Relaxed structures: In0.4375Ga0.5625Sb/In0.75Al0.125Ga0.125As0.75Sb0.25 on In0.25Al0.75Sb(001)

Each layer is strained to the substrate's lattice, and an alloy is one quasirandom cell.

Bulk In0.75Al0.125Ga0.125As0.75Sb0.25, strained in its (001) plane (2 Al, 12 As, 2 Ga, 12 In and 4 Sb atoms), relaxed in r2SCAN+rVV10:
32
Lattice="8.8459 0 0 0 8.8459 0 0 0 11.8219" pbc="T T T"
In 0.053 8.804 0.644
In 0.069 4.458 0.673
In 4.365 8.702 0.744
In 4.347 4.551 0.775
As 2.196 8.819 2.242
As 2.193 4.448 2.255
Sb 6.646 8.737 2.346
Sb 6.643 4.528 2.352
In 2.253 2.222 3.732
In 2.231 6.625 3.746
In 6.59 2.207 3.899
Al 6.608 6.635 3.949
As 8.79 6.622 5.123
As 0.035 2.229 5.222
As 4.465 6.623 5.294
As 4.388 2.226 5.393
In 8.829 4.471 6.647
In 0.071 8.808 6.579
Ga 4.354 8.82 6.623
Al 4.428 4.456 6.677
As 2.298 4.448 7.974
As 2.295 8.816 7.997
As 6.545 4.534 8.089
Sb 6.562 8.761 8.113
In 2.177 2.22 9.418
In 2.24 6.618 9.493
In 6.699 2.324 9.567
Ga 6.604 6.545 9.596
As 8.786 6.61 10.908
As 0.057 2.226 11.021
As 4.48 6.607 10.96
Sb 4.39 2.22 11.099

A superlattice of the two layers (3 Al, 18 As, 16 Ga, 29 In and 30 Sb atoms), relaxed in r2SCAN:
96
Lattice="8.8459 0 0 0 8.8459 0 0 0 36.724" pbc="T T T"
Ga 4.439 4.45 0.807
In 8.844 4.432 0.849
Ga 4.441 8.816 0.864
In 8.839 8.831 0.868
Sb 6.528 4.411 2.436
Sb 2.329 4.512 2.38
Sb 2.309 8.749 2.425
Sb 6.548 0.01 2.487
Ga 6.587 6.613 3.942
In 2.261 2.226 3.99
Ga 6.565 2.232 3.967
Ga 2.272 6.611 3.967
Sb 8.845 6.552 5.384
Sb 8.731 2.301 5.493
Sb 4.437 6.628 5.516
Sb 4.523 2.21 5.634
Ga 8.803 4.463 7.03
Ga 4.451 4.456 7.053
Ga 4.46 8.807 7.053
In 8.808 8.814 7.052
Sb 2.214 4.428 8.483
Sb 2.318 0 8.575
Sb 6.615 4.521 8.59
Sb 6.525 8.744 8.683
In 2.289 2.242 10.237
In 6.572 2.236 10.229
In 2.268 6.608 10.239
Ga 6.563 6.606 10.222
Sb 8.73 6.629 11.707
Sb 0.001 2.213 11.818
Sb 4.529 6.608 11.929
Sb 4.44 2.233 12.044
In 8.795 8.807 13.441
Ga 4.472 4.457 13.515
In 8.793 4.459 13.451
Ga 4.472 8.809 13.471
Sb 2.282 4.525 14.989
Sb 2.291 8.743 14.966
Sb 6.553 8.843 15.129
Sb 6.561 4.426 15.156
In 2.228 2.205 16.558
Ga 6.602 2.203 16.647
Ga 2.237 6.641 16.556
Ga 6.609 6.645 16.65
Sb 0.041 6.645 18.068
Sb 4.379 6.646 18.106
Sb 4.479 2.204 18.204
Sb 8.775 2.204 18.167
In 0.053 4.456 19.831
In 4.357 4.456 19.828
In 0.067 8.817 19.858
In 4.342 8.816 19.857
As 2.217 0.019 21.411
As 2.219 4.409 21.355
Sb 6.612 4.535 21.473
Sb 6.615 8.736 21.481
In 2.261 6.612 22.838
In 2.254 2.241 22.911
In 6.586 2.213 23.028
Al 6.583 6.636 23.079
As 8.797 6.619 24.207
As 0.022 2.234 24.361
As 4.46 6.62 24.433
As 4.398 2.232 24.542
In 0.068 8.795 25.692
Al 4.429 4.459 25.814
In 8.826 4.484 25.764
Ga 4.353 8.819 25.761
As 2.294 4.45 27.094
As 2.288 8.815 27.12
As 6.547 4.539 27.211
Sb 6.565 8.756 27.24
In 2.178 2.223 28.536
In 2.24 6.616 28.613
In 6.701 2.328 28.686
Ga 6.605 6.539 28.721
As 8.788 6.603 30.025
As 0.061 2.231 30.135
As 4.479 6.598 30.078
Sb 4.389 2.226 30.221
In 0.081 4.457 31.617
In 0.052 8.803 31.563
In 4.337 4.555 31.731
In 4.369 8.696 31.673
As 2.189 4.458 33.227
As 2.192 8.805 33.152
Sb 6.651 4.526 33.285
Sb 6.654 8.737 33.264
In 2.255 2.188 34.647
In 2.216 6.654 34.711
In 6.602 2.202 34.823
Al 6.636 6.639 34.864
As 0.049 2.2 36.145
As 8.769 6.64 36.111
As 4.505 6.649 36.2
As 4.387 2.194 36.293
